Relaxed structures from a DFT study of amorphous Ti54Si36N10; melt-quenched

They can include metastable forms, forms that only their symmetry keeps from distorting, and reference structures, such as a clean host or a free molecule. Many lattices were held, and may come from another functional. Learned potentials proposed many of the starting structures, and made any amorphous part.

A cell of the glass (14 N, 50 Si and 76 Ti atoms), relaxed in PBEsol with its volume free:
140
Lattice="12.5376 0 0 0 12.5376 0 0 0 12.5376" pbc="T T T"
Ti 7.776 1.809 0.147
Ti 8.522 8.07 0.129
Ti 0.939 0.446 0.246
Ti 10.754 1.5 0.226
Ti 0.436 3.243 0.174
Ti 6.124 9.554 0.227
Si 11.516 11.39 0.167
N 12.173 5.191 0.334
Si 3.024 1.891 0.351
Si 6.268 6.981 0.546
Ti 1.846 7.836 0.505
Ti 11.492 7.194 0.607
Ti 7.596 4.803 0.672
Si 10.349 9.53 0.949
Ti 10.501 4.434 1.002
Ti 3.996 11.476 1.049
Ti 5.004 3.549 1.28
Si 4.087 8.338 1.611
Si 3.459 5.898 1.692
Si 1.53 11.212 1.841
Ti 0.781 5.432 1.898
Si 9.066 0.453 1.969
Si 2.526 3.639 1.954
N 0.444 7.483 1.976
Si 8.051 9.898 1.989
Si 4.796 1.163 2.149
Si 9.029 2.861 2.14
Ti 6.666 11.969 2.089
Si 9.489 6.398 2.281
Si 12.088 2.141 2.397
Ti 12.411 9.464 2.503
Ti 2.063 1.101 2.639
Si 5.788 5.495 2.597
Ti 11.606 12.219 2.617
Ti 7.219 7.524 2.754
Si 5.444 9.849 2.864
Ti 2.002 7.37 3.316
Ti 9.886 8.826 3.33
Ti 7.054 1.652 3.396
Ti 2.87 9.823 3.446
N 10.878 10.573 3.445
Ti 11.827 6.863 3.579
Ti 7.964 4.526 3.714
Ti 10.84 4.037 3.824
N 0.006 5.041 3.763
Ti 4.092 2.886 4.002
Ti 1.213 3.49 4.036
Ti 9.151 11.498 4.001
Ti 4.703 7.46 4.079
Ti 4.248 12.133 4.112
Si 1.229 11.74 4.248
Si 9.599 1.664 4.276
Si 3.101 5.243 4.771
Ti 9.302 6.675 4.829
Si 6.789 11.96 4.849
Ti 12.162 1.152 4.89
Si 0.907 9.144 4.889
N 0.705 7.299 4.965
Ti 7.05 9.314 5
Si 2.244 1.378 5.149
Si 6.892 6.571 5.109
Si 6.281 3.207 5.235
N 9.538 4.571 5.265
Ti 11.546 10.697 5.364
Si 4.371 9.832 5.501
Ti 0.544 5.491 5.844
Si 9.403 9.223 5.904
Si 10.077 0.109 6.016
Si 4.831 1.269 5.963
Ti 2.603 7.631 6.05
Ti 7.836 1.322 6.249
Ti 11.614 7.892 6.256
Si 0.433 3.054 6.384
Ti 5.115 5.239 6.359
Ti 10.367 3.037 6.526
Ti 7.981 4.54 6.537
Si 5.401 7.833 6.556
Ti 2.634 11.825 6.597
Ti 3.065 3.065 6.81
Si 10.308 5.733 6.805
Ti 5.595 11.705 7.136
Si 2.759 5.453 7.249
Ti 8.323 11.237 7.278
Ti 8.295 7.279 7.374
Ti 1.152 9.539 7.397
Ti 6.052 2.739 7.721
Si 12.457 11.717 7.709
N 2.512 8.17 8.017
Ti 3.876 9.637 7.955
Ti 1.041 1.415 8.076
Si 11.79 4.574 8.194
Ti 10.534 9.735 8.238
Ti 10.395 0.758 8.289
Si 8.613 2.605 8.328
Ti 6.592 9.203 8.264
N 3.867 11.651 8.263
Ti 0.879 6.966 8.421
Si 6.498 5.361 8.518
Ti 4.168 6.948 8.689
Ti 4.023 1.106 8.785
N 2.667 2.587 8.764
N 6.77 11.177 8.754
Si 10.855 7.157 8.858
Ti 1.515 4.239 9.039
Ti 9.25 5.051 9.107
Ti 4.286 3.942 9.349
Ti 2.073 11.563 9.261
Ti 7.147 0.539 9.468
N 5.592 2.174 9.581
Si 0.136 9.964 9.631
Si 8.842 8.032 9.824
Si 9.562 11.485 9.772
Ti 2.445 8.762 9.977
Ti 4.964 11.191 9.987
Ti 11.627 2.744 10.06
Ti 7.086 3.442 10.327
Si 5.188 8.685 10.287
Ti 11.94 12.456 10.384
Si 2.146 6.323 10.49
Ti 7.563 10.145 10.454
Si 9.359 1.249 10.626
Ti 1.82 2.027 10.569
Ti 6.856 6.656 10.644
N 0.88 3.828 10.871
Ti 12.027 5.387 10.851
Si 0.234 7.936 11.014
Ti 10.636 9.467 11.029
Si 9.496 3.615 11.369
Si 3.117 12.49 11.351
N 12.449 1.567 11.519
Ti 5.107 1.784 11.463
Si 9.469 6.084 11.477
Si 5.361 4.724 11.555
Ti 4.146 6.952 11.84
Ti 1.237 10.398 11.89
Ti 2.816 4.399 11.978
Si 3.659 9.55 12.01
Si 6.408 12.085 11.996
N 6.357 3.252 12.32
Ti 8.937 11.552 12.347

A cell of the glass (14 N, 50 Si and 76 Ti atoms), relaxed in PBEsol with its volume free:
140
Lattice="12.5657 0 0 0 12.5657 0 0 0 12.5657" pbc="T T T"
Si 0.482 9.942 0.045
Si 11.533 8.363 0.527
Si 3.826 8.033 0.715
Ti 7.603 1.975 0.813
Ti 6.396 7.301 0.816
Ti 10.494 0.711 0.869
Si 8.378 12.002 0.933
Ti 3.731 5.175 1.084
Ti 1.404 7.577 1.086
Ti 2.878 0.489 1.195
Ti 11.166 6.072 1.172
Si 5.534 9.787 1.203
Si 0.443 11.96 1.588
Ti 0.113 1.994 1.734
Ti 6.62 4.586 1.655
Ti 9.345 8.583 1.675
Ti 2.408 10.14 1.729
Ti 9.905 3.605 1.807
Si 5.223 2.491 1.865
Si 2.552 2.909 1.946
Si 8.629 6.155 1.853
Si 6.541 0.311 2.345
Si 9.989 11.122 2.491
N 10.789 1.808 2.558
Ti 0.962 4.716 2.586
Ti 12.059 9.62 2.603
Ti 7.479 10.36 2.738
Si 5.162 6.195 3.007
Ti 4.67 11.433 3.187
Ti 8.959 0.837 3.27
Si 3.81 1.277 3.314
Si 0.264 7.171 3.272
Ti 4.345 8.696 3.312
Si 8 3.293 3.411
Ti 7.193 7.686 3.482
Ti 4.2 3.862 3.734
Ti 2.759 6.519 3.659
N 3.021 10.255 3.672
Ti 11.602 0.16 3.752
Ti 1.784 11.931 3.823
Si 11.334 5.398 3.897
Si 9.48 9.228 4.015
Ti 10.478 2.84 4.298
Ti 1.589 2.069 4.381
Ti 8.972 5.78 4.38
Ti 1.469 9.162 4.429
Ti 6.095 1.8 4.508
Si 6.966 11.998 4.547
Si 6.085 9.757 4.837
Ti 6.471 4.897 4.854
N 0.545 0.399 5.036
N 10.223 0.899 5.043
Si 2.293 4.469 5.043
Si 0.022 3.846 5.137
Si 11.698 10.288 5.06
N 7.41 6.734 5.247
Ti 11.149 7.753 5.192
Si 3.435 0.53 5.433
N 5.276 3.374 5.411
Ti 9.431 11.511 5.476
Ti 3.814 10.565 5.628
Si 8.499 3.754 5.824
Ti 0.888 6.385 5.751
Si 3.102 7.94 5.809
Ti 5.588 7.476 5.923
Ti 8.194 8.534 6.04
Ti 11.952 1.542 6.204
Ti 9.187 1.508 6.616
Ti 10.711 4.796 6.641
Si 6.859 0.326 6.737
Ti 3.758 3.078 6.75
Ti 0.671 11.641 6.671
Si 0.259 8.988 6.799
Si 5.333 5.287 7.104
Ti 6.377 2.883 7.204
Ti 7.784 5.955 7.159
N 8.426 10.163 7.161
Si 1.831 1.37 7.288
Ti 1.203 3.851 7.334
Si 9.936 7.198 7.374
Ti 10.448 9.806 7.527
Ti 6.222 10.113 7.478
Ti 4.262 0.253 7.615
N 6.76 8.052 7.556
N 4.302 10.796 7.604
N 1.282 5.818 7.668
Ti 3.188 6.292 7.828
Ti 2.521 9.721 7.757
Si 11.043 12.371 7.974
Ti 12.283 6.795 8.136
Si 8.799 3.755 8.238
N 4.792 2.205 8.363
Ti 8.492 11.711 8.362
N 2.954 4.102 8.454
Si 7.97 1.547 8.77
Ti 5.757 7.061 8.926
Ti 8.197 8.613 8.898
Si 11.856 3.999 8.971
Si 1.913 12.064 9.043
Ti 0.21 1.384 9.277
Ti 4.905 4.194 9.275
Ti 3 2.294 9.427
Si 3.85 8.461 9.372
Ti 10.259 2.071 9.527
Si 1.578 7.828 9.512
Si 10.739 8.248 9.502
Ti 12.538 10.269 9.453
Ti 10.018 5.677 9.592
Ti 1.584 5.079 9.685
Si 7.454 5.443 9.714
Ti 4.184 11.145 9.682
Ti 5.769 1.093 9.766
Si 6.712 11.042 10.114
Si 9.65 10.33 10.228
Ti 7.473 3.126 10.656
Si 11.06 12.404 10.661
Si 7.187 7.512 11.021
Ti 8.43 0.336 11.105
Ti 12.353 6.999 11.106
Ti 3.376 6.73 11.151
Si 3.592 0.659 11.318
Si 3.378 4.274 11.271
Ti 5.268 9.215 11.281
Ti 2.416 9.319 11.278
N 6.697 1.459 11.603
Ti 11.661 4.211 11.631
N 10.561 5.928 11.626
Ti 1.174 12.225 11.616
Si 12.098 1.739 11.718
Si 5.757 5.137 11.731
Ti 9.598 7.785 11.681
Ti 5.018 2.583 11.99
Si 9.626 2.662 11.985
Ti 1.812 2.61 12.107
Ti 8.731 5.12 12.128
Ti 7.786 9.851 12.158
Si 1.319 5.293 12.431
Si 3.733 11.076 12.357
Ti 5.949 12.256 12.424
Ti 10.581 10.661 12.532

A cell of the glass (14 N, 50 Si and 76 Ti atoms), relaxed in PBEsol with its volume free:
140
Lattice="12.5711 0 0 0 12.5711 0 0 0 12.5711" pbc="T T T"
Si 11.473 4.544 0.032
Ti 7.254 1.915 0.074
Si 11.129 2.052 0.054
Si 11.216 9.688 0.204
Ti 1.229 9.874 0.162
Ti 11.789 7.199 0.291
Ti 11.603 12.085 0.252
Ti 8.292 6.752 0.431
Si 8.153 9.527 0.389
Si 5.143 0.229 0.546
Ti 3.628 8.289 0.491
Ti 3.616 4.928 0.634
Si 8.504 12.085 0.614
Si 1.611 12.3 0.734
Si 1.69 6.662 0.842
Ti 9.251 3.873 0.988
Ti 6.624 4.696 1.191
Ti 1.153 4.088 1.293
Ti 5.89 10.511 1.562
N 2.743 2.494 1.742
Ti 5.057 2.551 1.73
Si 5.354 6.946 1.74
Si 9.821 8.297 1.67
Si 3.331 10.537 1.705
Ti 9.828 1.189 1.913
N 8.428 5.46 1.93
Ti 0.626 1.509 2.186
Si 11.329 3.349 2.259
Ti 3.425 0.488 2.376
Si 1.877 8.7 2.429
Si 7.723 2.529 2.514
Ti 9.24 10.699 2.506
Ti 6.593 0.33 2.691
Ti 10.187 5.971 2.781
Si 0.169 6.589 2.753
Ti 11.95 9.233 2.804
Si 11.48 11.951 2.87
Si 4.922 4.722 3.106
Ti 2.942 6.279 3.106
Ti 7.342 8.279 3.101
Ti 1.451 11.21 3.317
Ti 4.398 8.881 3.397
Ti 2.768 3.193 3.517
Ti 7.46 4.866 3.634
Si 6.963 10.779 3.893
Si 9.722 8.662 3.987
Si 11.4 1.49 4.117
Si 4.726 1.65 4.119
Ti 0.154 4.295 4.085
Ti 8.977 0.124 4.212
N 7.332 6.711 4.169
Ti 9.715 3.407 4.32
Si 2.076 0.907 4.487
N 3.571 7.603 4.739
Ti 5.482 6.703 4.784
Ti 1.466 7.4 4.809
Ti 7.198 2.405 4.988
Ti 4.475 11.689 4.981
Si 0.614 9.679 5.231
Ti 11.475 7.746 5.346
Ti 11.07 11.11 5.336
N 8.216 4.251 5.418
Si 2.144 4.814 5.362
Si 6.119 9.223 5.441
Si 10.907 5.375 5.475
Ti 8.659 6.497 5.494
Ti 4.539 4.035 5.656
Ti 3.169 9.344 5.859
Ti 8.677 9.769 6.013
Si 11.624 3.108 6.143
N 9.203 11.748 6.097
Ti 1.698 11.74 6.232
Ti 7.162 12.202 6.171
Ti 9.766 1.184 6.332
Si 5.228 1.42 6.338
Si 12.201 0.563 6.528
Ti 1.644 2.409 6.531
Ti 3.389 6.626 6.509
N 5.334 6.06 6.682
Ti 6.828 4.664 6.833
N 3.5 11.113 6.811
Ti 0.326 5.38 7.097
Ti 9.418 4 7.202
Si 10.972 9.261 7.222
Si 7.434 2.008 7.379
N 8.262 6.014 7.471
Ti 5.204 10.273 7.496
Ti 0.8 8.366 7.558
Si 2.94 4.419 7.731
Ti 6.826 7.663 7.654
Ti 3.865 0.19 7.92
Ti 10.073 6.853 7.889
Si 12.507 10.941 7.955
Ti 9.919 11.663 8.098
Si 3.415 8.371 8.212
Si 1.34 0.562 8.358
Ti 4.923 2.866 8.414
Ti 11.797 2.129 8.548
Ti 4.941 5.806 8.703
Si 9.177 9.147 8.656
Si 9.35 1.701 8.769
N 6.265 4.277 8.785
Ti 2.418 10.619 8.819
Ti 7.07 0.165 9.009
Si 11.295 4.743 9.046
Si 1.061 3.839 9.07
Ti 2.015 6.416 9.065
Si 7.16 10.24 9.152
Ti 7.698 5.57 9.329
N 6.354 7.039 9.63
Si 12.138 7.085 9.655
Si 4.925 11.34 9.719
Si 2.834 1.786 9.78
Ti 7.261 2.808 9.841
Ti 5.12 8.681 10.003
Si 11.441 12.351 10.156
Ti 12.468 9.901 10.336
Ti 3.267 4.109 10.497
Ti 7.811 8.205 10.6
Ti 9.994 3.349 10.681
N 7.152 0.951 10.835
Ti 5.118 1.227 10.755
N 1.836 10.573 10.805
Ti 1.299 12.49 10.819
Ti 9.431 10.682 10.855
Ti 10.11 5.901 10.96
Si 10.32 8.331 10.967
Ti 9.213 0.806 11.115
Si 3.425 6.585 11.078
Ti 0.585 2.594 11.246
Si 1.422 7.899 11.247
Ti 0.904 5.344 11.346
Ti 6.739 11.426 11.49
Si 7.848 4.542 11.607
Ti 5.808 6.309 11.603
Si 5.389 3.573 11.845
Ti 3.549 11.136 11.787
N 2.104 3.811 12.104
Si 6.005 8.76 12.381
Ti 2.922 1.904 12.469
